Relaxed structures from a DFT study of interstitial H in amorphous In-Ga-Zn oxide (In:Ga:Zn = 3:2:1)

They can include metastable forms and reference structures, such as a clean host or a free molecule. Learned potentials proposed many of the starting structures, and made any amorphous part.

A periodic cell (Ga24HIn36O102Zn12, charge +1), relaxed in r2SCAN:
175
Lattice="13.0706 0 0 0 13.0706 0 0 0 13.0706" pbc="T T T"
Ga 11.024 2.097 0.146
H 6.477 1.031 0.194
O 12.123 9.243 0.229
O 6.349 1.984 0.355
Ga 5.508 11.309 0.431
O 10.38 12.017 0.389
O 7.051 12.347 0.393
O 8.77 9.196 0.623
In 12.32 11.333 0.725
Zn 8.294 2.5 0.759
O 0.632 3.103 0.895
O 10.303 3.652 0.925
O 3.275 1.378 0.966
O 4.556 4.051 1.054
Ga 7.864 5.851 1.071
Zn 4.545 6 1.115
Zn 0.644 8.286 1.089
O 3.864 11.801 1.132
In 10.548 8.05 1.215
O 5.923 9.752 1.361
Ga 0.074 5.301 1.543
O 6.477 6.918 1.48
O 11.518 1.171 1.649
In 2.615 3.443 1.639
O 7.702 4.119 1.612
O 9.657 6.084 1.643
O 0.964 12.256 1.589
In 3.798 9.483 2.042
O 12.403 7.07 2.128
O 1.816 5.383 2.155
Ga 7.312 12.815 2.202
Ga 4.113 0.348 2.335
O 8.421 1.199 2.312
O 1.682 9.373 2.276
In 7.814 9.582 2.416
In 10.152 12.78 2.403
In 6.027 3.462 2.511
O 4.079 7.375 2.48
In 12.846 2.308 2.746
Ga 10.296 4.543 2.68
O 8.469 11.49 2.705
O 11.637 11.249 2.798
O 12.193 4.367 2.862
O 5.702 12.527 2.97
O 4.845 1.917 3.154
O 9.885 8.632 3.225
Ga 1.284 12.351 3.382
O 1.679 2.927 3.543
O 4.979 4.963 3.549
Zn 2.593 6.583 3.459
O 2.944 0.042 3.749
In 5.921 6.887 3.677
Ga 11.06 9.909 3.917
O 0.129 0.641 4.042
Ga 12.155 7.007 4.009
O 7.274 8.459 3.968
O 4.216 10.034 4
O 9.993 3.471 4.135
O 7.773 5.86 4.111
Ga 1.166 9.438 4.062
Zn 8.862 1.917 4.193
O 12.493 8.809 4.315
O 9.844 0.199 4.506
O 10.577 6.184 4.494
Ga 8.948 7.249 4.494
O 7.057 2.77 4.566
Zn 0.967 4.372 4.671
O 1.134 11.124 4.727
Zn 2.3 1.575 4.802
O 2.174 8.088 4.811
In 5.364 11.534 4.843
Ga 5.527 1.776 4.872
O 0.323 6.155 4.987
Ga 4.333 4.519 5.189
O 2.737 5.42 5.233
In 11.806 12.745 5.246
O 10.786 10.825 5.45
O 7.311 10.915 5.43
O 3.963 2.688 5.521
Zn 7.498 4.564 5.574
Zn 3.839 8.853 5.636
O 5.353 7.522 5.691
O 5.726 0.291 5.872
In 10.865 4.453 5.932
O 12.818 3.551 5.954
O 8.704 8.004 6.142
In 6.823 8.986 6.106
In 9.027 11.711 6.134
Ga 1.718 6.782 6.181
O 5.697 4.828 6.352
O 11.435 1.329 6.562
O 4.88 10.294 6.572
O 1.699 1.299 6.661
O 8.964 4.523 6.793
Ga 0.027 2.083 7.041
O 12.665 11.996 6.988
O 8.779 0.378 7.307
O 3.182 7.676 7.255
In 1.58 12.069 7.383
In 4.753 6.278 7.516
In 3.544 2.663 7.568
In 6.77 0.674 7.712
O 11.277 8.291 7.679
In 12.005 10.187 7.741
O 0.835 6.703 7.758
O 9.77 10.662 7.932
Ga 10.378 1.122 8.015
O 5.588 2.334 8.024
O 11.3 4.997 8.088
In 9.256 8.538 8.075
O 3.487 4.684 8.16
O 7.197 9.099 8.21
Ga 4.796 11.055 8.215
O 3.465 12.338 8.203
O 1.145 9.989 8.266
Zn 12.103 6.728 8.361
O 6.197 12.087 8.782
O 12.768 2.013 8.851
In 9.214 4.932 8.861
In 1.924 8.025 8.929
O 9.875 2.567 9.048
O 5.494 6.871 9.345
O 2.797 2.342 9.399
O 1.071 12.626 9.375
O 9.014 7.048 9.55
O 4.658 9.716 9.528
O 10.748 0.076 9.612
Ga 6.26 3.05 9.584
O 7.33 4.521 9.627
Ga 6.148 8.575 9.579
In 11.859 3.63 9.7
Zn 9.854 11.29 9.749
O 7.202 1.465 9.939
O 11.944 10.448 9.934
In 2.944 0.409 10.058
In 2.921 4.34 10.168
O 12.728 7.496 10.195
In 0.97 10.746 10.369
In 12.699 0.493 10.518
O 2.497 6.43 10.469
In 9.18 1.242 10.582
O 0.643 4.176 10.662
O 10.359 4.616 10.672
O 2.312 9.063 10.748
O 5.101 3.85 10.833
In 6.355 12.697 10.785
O 8.442 12.232 10.915
In 6.234 5.752 10.989
O 9.48 9.591 10.982
In 11.502 8.849 11.197
Ga 3.907 10.176 11.227
O 4.665 0.788 11.261
Ga 8.716 7.75 11.271
O 6.883 8.217 11.282
O 2.805 11.657 11.305
In 0.54 6.132 11.453
O 1.511 1.154 11.631
O 12.103 2.201 11.72
O 5.569 10.975 11.707
Ga 3.083 7.546 11.934
O 0.141 11.922 12.003
Ga 0.929 2.875 12.102
O 2.678 3.646 12.231
O 10.325 7.365 12.236
O 8.04 5.948 12.266
O 4.725 6.591 12.316
O 9.381 1.651 12.527
In 4.494 2.529 12.461
In 10.302 5.246 12.564
In 8.824 11.008 12.589
O 3.937 9.06 12.794
O 12.377 5.424 12.964
O 1.595 7.177 12.953
Zn 5.896 8.24 13.035
In 2.161 12.771 13.041

A periodic cell (Ga24HIn36O102Zn12, charge +1), relaxed in HSE06:
175
Lattice="13.0706 0 0 0 13.0706 0 0 0 13.0706" pbc="T T T"
Ga 11.006 2.089 0.132
H 6.45 1.004 0.195
O 12.111 9.24 0.229
O 6.324 1.954 0.347
Ga 5.502 11.303 0.431
O 10.367 12.028 0.391
O 7.046 12.328 0.411
O 8.781 9.218 0.644
Zn 8.259 2.472 0.741
In 12.301 11.336 0.696
O 0.661 3.066 0.889
O 10.284 3.654 0.884
O 3.276 1.38 0.961
O 4.529 4.042 1.069
Ga 7.862 5.836 1.055
Zn 4.556 5.997 1.117
Zn 0.638 8.293 1.075
O 3.875 11.818 1.136
In 10.534 8.046 1.221
O 5.918 9.748 1.36
O 6.479 6.9 1.48
O 7.67 4.105 1.585
Ga 0.064 5.325 1.56
O 9.649 6.069 1.644
O 0.956 12.237 1.551
O 11.486 1.194 1.651
In 2.605 3.433 1.656
O 1.808 5.375 2.147
O 12.387 7.072 2.133
In 3.819 9.461 2.063
Ga 7.31 12.808 2.208
Ga 4.112 0.355 2.335
O 8.416 1.19 2.303
O 1.715 9.334 2.27
In 7.81 9.592 2.416
In 10.151 12.776 2.408
In 6.012 3.471 2.515
O 4.091 7.364 2.501
Ga 10.288 4.499 2.626
In 12.854 2.296 2.717
O 8.463 11.491 2.721
O 12.175 4.344 2.832
O 11.62 11.231 2.753
O 5.705 12.562 2.998
O 4.831 1.934 3.158
O 9.897 8.618 3.226
Ga 1.267 12.358 3.345
Zn 2.584 6.577 3.464
O 1.657 2.927 3.554
O 5.005 4.972 3.563
O 2.913 0.066 3.718
In 5.94 6.897 3.684
Ga 11.067 9.912 3.898
O 0.093 0.625 3.999
Ga 12.154 7.024 4.019
O 7.275 8.477 3.962
Ga 1.175 9.436 4.045
O 4.255 10.048 3.994
O 9.955 3.521 4.127
O 7.779 5.886 4.14
Zn 8.868 1.93 4.17
O 12.502 8.82 4.298
O 9.863 0.221 4.491
Ga 8.964 7.262 4.507
O 7.046 2.772 4.562
O 10.602 6.231 4.583
Zn 0.946 4.363 4.697
O 1.138 11.123 4.666
Zn 2.289 1.568 4.812
O 2.194 8.111 4.823
In 5.39 11.537 4.85
Ga 5.524 1.775 4.864
O 0.379 6.179 4.924
Ga 4.336 4.525 5.186
O 2.743 5.416 5.246
In 11.809 12.742 5.244
O 10.765 10.85 5.405
O 3.966 2.692 5.542
O 7.315 10.926 5.465
Zn 7.494 4.567 5.582
Zn 3.861 8.865 5.632
O 5.375 7.535 5.698
O 5.721 0.3 5.876
In 10.836 4.481 5.936
O 12.773 3.562 5.971
O 8.706 8.038 6.139
In 6.831 8.995 6.11
In 9.041 11.699 6.147
Ga 1.738 6.8 6.172
O 5.681 4.838 6.363
O 1.64 1.259 6.639
O 11.444 1.281 6.589
O 4.88 10.314 6.573
O 8.958 4.531 6.815
O 12.682 11.923 6.944
Ga 0.009 2.087 7.045
O 8.778 0.358 7.312
O 3.2 7.67 7.265
In 1.56 12.117 7.403
In 4.769 6.294 7.525
In 3.639 2.718 7.587
In 6.777 0.664 7.704
O 0.834 6.754 7.735
O 11.278 8.294 7.69
In 12.034 10.164 7.779
O 9.79 10.652 7.931
Ga 10.373 1.106 8.029
O 5.653 2.348 8.033
O 11.293 4.999 8.102
In 9.264 8.539 8.064
O 3.518 4.706 8.195
O 7.208 9.095 8.209
Ga 4.779 11.061 8.217
O 3.44 12.33 8.223
O 1.155 9.993 8.297
Zn 12.11 6.729 8.373
O 6.173 12.107 8.778
O 12.757 2.02 8.856
In 9.219 4.943 8.875
In 1.94 8.035 8.921
O 9.874 2.541 9.063
O 5.527 6.876 9.344
O 2.809 2.341 9.356
O 1.055 12.634 9.385
O 9.028 7.06 9.546
O 4.672 9.727 9.534
O 10.746 0.059 9.624
Ga 6.299 3.042 9.612
O 7.349 4.522 9.649
Ga 6.16 8.587 9.582
In 11.852 3.628 9.699
Zn 9.854 11.269 9.755
O 11.961 10.412 9.949
O 7.209 1.448 9.957
In 2.932 0.421 10.056
In 2.915 4.33 10.172
O 12.697 7.459 10.226
In 0.974 10.752 10.372
In 12.69 0.492 10.527
O 2.491 6.425 10.467
In 9.177 1.211 10.581
O 0.633 4.17 10.67
O 10.361 4.606 10.674
O 2.318 9.06 10.739
O 5.121 3.838 10.841
In 6.34 12.696 10.774
O 8.423 12.214 10.921
In 6.227 5.744 10.986
O 9.497 9.591 11.005
O 4.656 0.795 11.239
In 11.501 8.832 11.21
Ga 3.902 10.18 11.227
Ga 8.714 7.751 11.265
O 6.896 8.246 11.282
O 2.792 11.656 11.31
In 0.551 6.12 11.46
O 1.518 1.144 11.626
O 12.108 2.183 11.729
O 5.549 10.998 11.709
Ga 3.082 7.548 11.926
O 0.117 11.924 11.983
Ga 0.935 2.862 12.099
O 2.686 3.628 12.197
O 8.026 5.957 12.256
O 4.726 6.589 12.31
O 10.308 7.363 12.253
O 9.371 1.654 12.508
In 4.485 2.52 12.459
In 10.321 5.256 12.551
In 8.826 11.01 12.594
O 3.944 9.056 12.782
O 1.594 7.182 12.939
O 12.387 5.419 12.972
Zn 5.894 8.233 13.028
In 2.171 12.774 13.04

A periodic cell (Ga24HIn36O102Zn12, charge -1), relaxed in r2SCAN:
175
Lattice="13.0706 0 0 0 13.0706 0 0 0 13.0706" pbc="T T T"
Ga 10.994 2.09 0.221
O 7.059 12.293 0.209
O 12.104 9.222 0.254
Ga 5.496 11.322 0.331
O 10.343 12.014 0.374
Zn 8.132 2.451 0.689
O 8.758 9.21 0.667
In 12.267 11.33 0.737
O 3.158 1.342 0.926
O 6.213 1.769 0.914
O 0.657 3.124 0.96
O 10.338 3.673 0.974
O 4.48 4.077 1.012
Ga 7.837 5.883 1.026
Zn 4.514 6.012 1.094
Zn 0.609 8.239 1.104
O 3.879 11.798 1.118
In 10.507 8.049 1.23
O 5.894 9.783 1.308
O 7.615 4.145 1.435
O 6.445 6.941 1.449
Ga 0.079 5.191 1.557
O 0.951 12.192 1.575
O 11.512 1.111 1.674
O 9.617 6.082 1.653
In 2.65 3.366 1.801
Ga 7.127 0.118 1.877
In 3.778 9.529 1.987
O 12.384 7.003 2.111
O 1.81 5.34 2.199
Ga 4.032 0.411 2.309
O 1.669 9.353 2.259
O 8.499 1.284 2.359
In 5.962 3.421 2.413
O 4.048 7.422 2.436
In 7.761 9.735 2.413
In 10.022 12.761 2.421
O 8.201 11.697 2.557
Ga 10.251 4.521 2.728
In 12.797 2.272 2.787
O 11.527 11.2 2.772
O 12.16 4.333 2.92
O 5.678 12.862 3.01
O 4.393 2.139 3.144
O 9.855 8.609 3.241
Zn 2.605 6.584 3.439
Ga 1.237 12.332 3.372
O 4.932 5.033 3.482
O 1.593 2.888 3.635
In 5.904 6.941 3.624
O 2.887 0.009 3.735
O 7.229 8.539 3.928
Ga 11.058 9.862 3.924
O 4.262 10.063 3.946
O 0.045 0.573 4.006
Ga 12.138 6.944 3.983
Ga 1.147 9.413 4.038
O 7.732 5.892 4.097
O 9.874 3.432 4.171
Zn 8.729 1.828 4.333
O 6.791 2.856 4.35
O 12.49 8.75 4.265
Ga 8.939 7.255 4.449
O 10.546 6.128 4.458
O 9.839 0.072 4.563
Ga 5.34 1.754 4.71
Zn 0.931 4.365 4.722
O 1.062 11.092 4.712
In 5.388 11.597 4.749
O 2.197 8.103 4.799
Zn 2.288 1.533 4.87
O 0.319 6.162 4.999
Ga 4.316 4.519 5.104
O 2.729 5.427 5.232
In 11.8 12.694 5.283
Zn 7.449 4.529 5.513
O 10.821 10.715 5.485
O 7.329 11.028 5.468
O 3.891 2.728 5.604
Zn 3.856 8.905 5.617
O 5.376 7.551 5.678
O 5.42 0.334 5.828
H 7.934 1.486 5.921
In 10.793 4.375 5.946
O 12.768 3.535 5.984
O 8.694 8.035 6.081
In 6.831 9.062 6.069
Ga 1.732 6.795 6.163
In 9.112 11.656 6.216
O 5.635 4.774 6.35
O 4.92 10.345 6.522
O 1.483 1.07 6.564
O 11.368 1.31 6.569
O 8.896 4.566 6.79
Ga 13.048 2.033 7.029
O 12.574 11.939 7.058
O 3.19 7.697 7.224
In 6.959 0.699 7.33
In 1.519 12.082 7.365
In 4.818 6.356 7.482
O 11.306 8.156 7.594
O 8.949 0.042 7.722
In 4.026 2.89 7.656
In 12.021 10.066 7.736
O 0.874 6.63 7.756
In 9.282 8.435 8.029
O 9.835 10.496 7.959
Ga 10.5 1.031 8.142
O 11.271 4.92 8.113
Ga 4.853 11.181 8.147
O 5.917 2.281 8.201
O 7.24 9.112 8.17
O 1.143 9.94 8.228
O 3.409 12.307 8.205
O 3.663 4.803 8.323
Zn 12.134 6.634 8.362
O 6.196 12.323 8.678
O 12.668 1.945 8.844
In 9.213 4.909 8.882
In 1.937 7.983 8.91
O 9.85 2.482 9.115
O 2.865 2.361 9.225
O 5.529 6.95 9.324
O 4.699 9.797 9.434
O 1.045 12.624 9.372
O 7.332 4.577 9.644
O 9.031 7.027 9.553
Ga 6.179 8.658 9.557
Zn 9.812 11.256 9.707
O 10.829 0.002 9.761
Ga 6.42 3.014 9.806
In 11.829 3.569 9.765
O 11.99 10.348 9.931
In 2.925 0.45 9.992
In 2.953 4.284 10.231
O 12.711 7.43 10.193
In 0.976 10.731 10.327
O 2.491 6.405 10.482
In 12.718 0.463 10.606
O 7.218 1.615 10.632
In 9.217 1.139 10.665
O 0.638 4.129 10.666
O 10.341 4.599 10.71
O 2.345 9.046 10.688
O 8.437 12.163 10.838
In 6.348 12.765 10.763
O 5.161 3.829 10.951
In 6.197 5.788 10.97
O 9.496 9.555 11.011
Ga 3.909 10.193 11.136
In 11.51 8.808 11.221
O 4.586 0.776 11.274
Ga 8.709 7.738 11.274
O 6.89 8.303 11.264
O 2.78 11.647 11.256
In 0.557 6.092 11.456
O 1.486 1.144 11.602
O 5.539 10.999 11.608
O 12.097 2.2 11.796
Ga 3.071 7.573 11.913
O 0.153 11.872 12.023
Ga 0.943 2.863 12.154
O 2.703 3.555 12.198
O 8.015 6.034 12.224
O 4.716 6.631 12.297
O 10.33 7.338 12.259
O 9.375 1.631 12.606
In 4.582 2.433 12.576
In 10.322 5.232 12.607
In 8.785 11 12.574
O 3.922 9.1 12.741
O 1.595 7.189 12.942
O 12.407 5.375 12.967
Zn 5.889 8.268 13.008
In 2.135 12.719 13.002

A periodic cell (Ga24HIn36O102Zn12, charge -1), relaxed in HSE06:
175
Lattice="13.0706 0 0 0 13.0706 0 0 0 13.0706" pbc="T T T"
Ga 10.976 2.075 0.202
O 12.091 9.212 0.258
Ga 5.492 11.32 0.334
O 7.075 12.251 0.267
O 10.335 12.018 0.381
Zn 8.077 2.403 0.657
O 8.774 9.233 0.691
In 12.252 11.323 0.715
O 3.151 1.342 0.922
O 6.175 1.766 0.898
O 10.334 3.673 0.918
O 0.677 3.107 0.953
O 4.449 4.073 1.025
Ga 7.837 5.857 1.004
Zn 4.532 6.01 1.098
Zn 0.605 8.236 1.096
O 3.887 11.809 1.12
In 10.495 8.038 1.241
O 5.887 9.775 1.303
O 7.604 4.122 1.417
O 6.457 6.921 1.45
O 0.942 12.172 1.548
Ga 0.068 5.207 1.577
O 11.484 1.134 1.677
O 9.612 6.057 1.651
In 2.64 3.36 1.818
Ga 7.139 0.069 1.922
In 3.797 9.51 2.003
O 12.373 7.003 2.127
O 1.799 5.332 2.207
Ga 4.033 0.415 2.3
O 8.49 1.263 2.339
O 1.699 9.315 2.255
In 5.949 3.411 2.4
In 7.747 9.736 2.406
In 10.028 12.753 2.429
O 4.068 7.413 2.456
O 8.214 11.68 2.624
Ga 10.232 4.46 2.658
O 11.515 11.183 2.736
In 12.806 2.262 2.76
O 12.132 4.309 2.892
O 5.672 12.872 3.03
O 4.385 2.143 3.145
O 9.876 8.586 3.249
Ga 1.228 12.335 3.342
Zn 2.608 6.577 3.446
O 4.969 5.033 3.492
O 1.573 2.887 3.642
In 5.932 6.943 3.63
O 2.865 0.031 3.706
O 7.221 8.563 3.927
Ga 11.065 9.864 3.91
O 4.284 10.077 3.941
O 0.02 0.559 3.973
Ga 12.143 6.963 4.003
Ga 1.161 9.41 4.025
O 7.749 5.922 4.129
O 9.837 3.482 4.159
Zn 8.738 1.841 4.304
O 6.785 2.847 4.333
O 12.502 8.765 4.259
Ga 8.969 7.264 4.476
O 9.859 0.104 4.554
O 10.58 6.183 4.569
Ga 5.34 1.752 4.701
Zn 0.915 4.355 4.746
O 1.077 11.089 4.661
O 2.211 8.116 4.811
In 5.396 11.597 4.761
Zn 2.289 1.529 4.871
O 0.364 6.173 4.96
Ga 4.329 4.52 5.101
O 2.744 5.423 5.241
In 11.808 12.69 5.28
O 10.792 10.748 5.441
Zn 7.453 4.536 5.516
O 7.316 11.043 5.511
O 3.904 2.733 5.613
Zn 3.875 8.904 5.61
O 5.398 7.557 5.688
O 5.401 0.334 5.82
H 7.892 1.488 5.928
In 10.775 4.423 5.94
O 12.721 3.539 5.992
O 8.696 8.073 6.084
In 6.837 9.071 6.072
Ga 1.752 6.801 6.16
In 9.114 11.662 6.205
O 5.633 4.783 6.357
O 1.447 1.067 6.548
O 4.91 10.353 6.525
O 11.385 1.252 6.605
O 8.898 4.567 6.807
Ga 13.03 2.041 7.04
O 12.612 11.866 7.004
O 3.21 7.683 7.233
In 6.939 0.696 7.318
In 1.513 12.108 7.389
In 4.835 6.361 7.489
O 11.307 8.172 7.62
O 8.927 0.035 7.703
In 4.065 2.919 7.657
O 0.874 6.682 7.743
In 12.044 10.057 7.786
In 9.288 8.453 8.022
O 9.856 10.505 7.955
Ga 10.467 1.013 8.144
O 11.263 4.934 8.127
Ga 4.837 11.182 8.147
O 5.931 2.284 8.208
O 7.247 9.114 8.169
O 3.391 12.303 8.224
O 3.687 4.811 8.338
O 1.157 9.941 8.265
Zn 12.14 6.646 8.38
O 6.176 12.334 8.664
O 12.69 1.97 8.858
In 9.213 4.931 8.888
In 1.963 7.996 8.901
O 9.854 2.458 9.127
O 2.878 2.366 9.194
O 5.562 6.951 9.322
O 4.715 9.809 9.447
O 1.035 12.63 9.383
O 9.037 7.046 9.545
Ga 6.191 8.665 9.557
O 7.345 4.571 9.653
Zn 9.787 11.247 9.709
Ga 6.435 3.01 9.814
In 11.821 3.573 9.757
O 10.823 13.062 9.759
In 2.912 0.471 9.993
O 12.017 10.319 9.956
In 2.943 4.276 10.215
O 12.673 7.394 10.234
In 0.985 10.736 10.338
O 2.489 6.402 10.477
In 12.708 0.465 10.605
O 7.221 1.599 10.622
In 9.211 1.121 10.661
O 0.622 4.131 10.68
O 10.336 4.587 10.708
O 2.357 9.043 10.682
In 6.329 12.772 10.731
O 8.415 12.156 10.848
O 5.178 3.824 10.956
In 6.187 5.773 10.962
O 9.51 9.559 11.029
Ga 3.91 10.203 11.141
O 4.581 0.795 11.246
In 11.504 8.793 11.236
Ga 8.701 7.741 11.266
O 6.903 8.345 11.263
O 2.77 11.648 11.266
In 0.575 6.087 11.464
O 1.483 1.136 11.599
O 5.525 11.042 11.611
O 12.099 2.18 11.799
Ga 3.077 7.576 11.904
O 0.136 11.877 12.013
Ga 0.947 2.855 12.15
O 2.71 3.538 12.157
O 7.987 6.047 12.208
O 4.721 6.631 12.291
O 10.304 7.338 12.277
O 9.362 1.628 12.586
In 4.564 2.432 12.571
In 10.355 5.243 12.586
In 8.79 11.003 12.578
O 3.936 9.101 12.729
O 1.603 7.195 12.931
O 12.421 5.39 12.98
Zn 5.892 8.256 13
In 2.131 12.722 13.001

A periodic cell (Ga24HIn36O102Zn12, charge +1), relaxed in r2SCAN:
175
Lattice="13.0706 0 0 0 13.0706 0 0 0 13.0706" pbc="T T T"
Ga 10.88 2.181 0.207
O 12.147 9.252 0.213
Zn 7.753 1.403 0.387
O 10.365 12.027 0.397
Ga 5.56 11.402 0.46
O 7.215 12.272 0.527
O 8.794 9.184 0.614
O 6.006 1.842 0.717
In 12.314 11.338 0.712
O 0.612 3.194 0.914
O 3.152 1.413 0.988
O 10.234 3.751 1.006
O 4.509 4.123 1.027
Ga 7.883 5.97 1.026
Zn 4.521 6.043 1.111
Zn 0.667 8.296 1.095
O 3.912 11.889 1.135
In 10.587 8.071 1.202
H 8.59 3.738 1.257
O 7.691 4.155 1.384
O 5.931 9.806 1.364
Ga 0.101 5.278 1.524
O 6.483 6.98 1.47
O 9.646 6.156 1.648
O 0.96 12.238 1.581
O 11.46 1.22 1.657
In 2.617 3.46 1.683
In 3.823 9.506 2.05
O 12.426 7.076 2.119
O 1.831 5.414 2.162
Ga 4.116 0.419 2.314
O 8.414 1.096 2.297
In 6.028 3.32 2.332
O 1.705 9.379 2.286
In 7.821 9.54 2.392
Ga 7.334 12.679 2.405
In 10.167 12.759 2.418
O 4.099 7.392 2.498
In 12.822 2.324 2.744
Ga 10.359 4.705 2.816
O 11.643 11.229 2.781
O 12.232 4.398 2.891
O 8.53 11.397 2.885
O 5.682 12.599 3.074
O 4.684 1.996 3.202
O 9.9 8.621 3.224
Ga 1.285 12.366 3.373
O 5.098 4.904 3.493
Zn 2.588 6.626 3.457
O 1.653 2.934 3.562
O 2.943 0.036 3.744
In 5.945 6.855 3.671
Ga 11.055 9.911 3.918
O 0.102 0.641 4.005
Ga 12.196 7.016 3.996
O 7.278 8.449 3.965
O 4.208 10.046 4.012
Zn 8.884 1.927 4.135
O 10.013 3.479 4.15
O 7.832 5.848 4.054
Ga 1.17 9.461 4.068
O 12.497 8.816 4.315
O 10.598 6.144 4.399
O 9.854 0.214 4.511
O 7.061 2.745 4.466
Ga 8.964 7.264 4.463
Zn 0.967 4.386 4.676
O 1.107 11.146 4.727
Zn 2.327 1.581 4.799
Ga 5.508 1.801 4.84
O 2.171 8.106 4.82
In 5.291 11.568 4.9
O 0.331 6.166 5.012
Ga 4.369 4.525 5.115
O 2.776 5.442 5.201
In 11.818 12.755 5.25
O 10.789 10.837 5.444
O 3.956 2.722 5.545
Zn 7.515 4.543 5.509
O 7.258 10.961 5.487
Zn 3.845 8.852 5.638
O 5.371 7.528 5.68
O 5.689 0.344 5.889
O 12.848 3.582 6.004
In 10.873 4.406 5.973
O 8.727 8.009 6.116
In 6.832 9 6.084
In 9.023 11.72 6.111
Ga 1.746 6.785 6.185
O 5.719 4.836 6.304
O 11.447 1.365 6.541
O 1.679 1.267 6.643
O 4.833 10.308 6.595
O 8.957 4.542 6.776
O 12.648 12.017 7.006
Ga 0.045 2.089 7.062
O 8.791 0.386 7.303
O 3.204 7.676 7.253
In 1.571 12.109 7.385
In 4.795 6.285 7.498
In 3.591 2.721 7.577
In 6.783 0.708 7.685
O 11.288 8.3 7.66
In 12.01 10.198 7.74
O 0.859 6.702 7.762
O 9.769 10.671 7.923
Ga 10.399 1.129 7.993
O 5.617 2.366 8.044
O 11.286 5.019 8.104
In 9.264 8.552 8.052
O 3.545 4.721 8.202
O 7.201 9.108 8.183
Ga 4.784 11.094 8.225
O 3.454 12.371 8.222
Zn 12.122 6.742 8.348
O 1.155 10.009 8.264
O 6.207 12.122 8.755
O 12.736 2.02 8.865
In 9.197 4.966 8.853
In 1.941 8.041 8.924
O 9.875 2.582 9.009
O 5.501 6.914 9.338
O 2.738 2.38 9.354
O 1.046 12.655 9.381
O 9.02 7.077 9.537
O 10.749 0.078 9.596
Ga 6.264 3.077 9.612
O 7.313 4.564 9.613
Ga 6.159 8.617 9.571
O 4.688 9.781 9.563
In 11.833 3.645 9.716
Zn 9.838 11.304 9.738
O 11.952 10.46 9.925
In 2.905 0.459 10.049
O 7.214 1.505 9.974
In 2.923 4.349 10.188
O 12.744 7.514 10.18
In 0.976 10.77 10.361
In 9.208 1.261 10.536
O 2.5 6.449 10.469
In 12.675 0.52 10.554
O 0.606 4.193 10.675
O 10.306 4.602 10.684
O 2.339 9.094 10.741
In 6.333 12.746 10.744
O 5.112 3.862 10.871
O 8.428 12.268 10.928
In 6.212 5.78 10.982
O 9.491 9.616 10.972
O 4.646 0.848 11.197
In 11.513 8.862 11.18
Ga 8.713 7.769 11.264
O 6.895 8.311 11.275
Ga 3.924 10.238 11.254
O 2.798 11.699 11.316
In 0.551 6.157 11.45
O 1.452 1.189 11.632
O 5.582 11.066 11.743
O 12.011 2.225 11.781
Ga 3.087 7.593 11.918
O 0.127 11.934 11.996
Ga 0.888 2.91 12.124
O 2.659 3.637 12.208
O 8.037 6.043 12.227
O 10.342 7.384 12.216
O 4.734 6.653 12.309
O 9.284 1.725 12.489
In 4.48 2.516 12.499
In 10.313 5.271 12.565
In 8.83 10.994 12.573
O 3.937 9.11 12.806
O 1.614 7.2 12.947
O 12.376 5.461 12.96
Zn 5.89 8.3 13.012
In 2.14 12.806 13.045
